Relaxed structures from a DFT study of the recoil ejection of Cl from the surface of initially bare Ru(0001), then modified (added Cl: 5.3 per nm²)

They can include metastable forms, forms that only their symmetry keeps from distorting, and reference structures, such as a clean host or a free molecule. Many lattices were held, and may come from another functional. Learned potentials proposed many of the starting structures, and made any amorphous part.

A slab (4 Cl and 60 Ru atoms), relaxed in r2SCAN with the first 24 atoms held:
64
Lattice="9.3427 0 0 -4.6713 8.091 0 0 0 24.4" pbc="T T F"
Ru 3.114 0 2
Ru 7.786 0 2
Ru 0.779 1.349 2
Ru 5.45 1.349 2
Ru -1.557 2.697 2
Ru 3.114 2.697 2
Ru 0.779 4.045 2
Ru 5.45 4.045 2
Ru -1.557 5.394 2
Ru 3.114 5.394 2
Ru -3.893 6.742 2
Ru 0.779 6.742 2
Ru 1.557 0 4.126
Ru 6.229 0 4.126
Ru -0.779 1.349 4.126
Ru 3.893 1.349 4.126
Ru 1.557 2.697 4.126
Ru 6.229 2.697 4.126
Ru -0.779 4.045 4.126
Ru 3.893 4.045 4.126
Ru -3.114 5.394 4.126
Ru 1.557 5.394 4.126
Ru -0.779 6.742 4.126
Ru 3.893 6.742 4.126
Ru 0.776 1.344 6.263
Ru 5.448 1.344 6.263
Ru 3.112 2.693 6.263
Ru 7.783 2.693 6.263
Ru 0.777 4.042 6.261
Ru 5.448 4.042 6.261
Ru -1.559 5.389 6.263
Ru 3.112 5.389 6.263
Ru 0.776 6.738 6.263
Ru 5.447 6.738 6.263
Ru -1.559 8.088 6.261
Ru 3.112 8.088 6.261
Ru 3.89 1.343 8.422
Ru 8.561 1.343 8.422
Ru 1.556 2.695 8.423
Ru 6.228 2.695 8.423
Ru -0.781 4.044 8.423
Ru 3.891 4.044 8.423
Ru 1.554 5.389 8.422
Ru 6.225 5.389 8.422
Ru -0.779 6.74 8.423
Ru 3.892 6.74 8.423
Ru -3.116 8.09 8.423
Ru 1.555 8.09 8.423
Ru 0.77 1.361 10.466
Ru 5.441 1.361 10.466
Ru -1.542 2.696 10.467
Ru 3.129 2.696 10.466
Ru 0.769 4.029 10.463
Ru 5.44 4.029 10.464
Ru -1.566 5.407 10.466
Ru 3.105 5.407 10.466
Ru -3.878 6.741 10.466
Ru 0.793 6.741 10.466
Ru -1.567 8.074 10.463
Ru 3.104 8.074 10.464
Cl -0.004 2.69 12.427
Cl 4.668 2.69 12.427
Cl -2.34 6.736 12.427
Cl 2.332 6.736 12.427
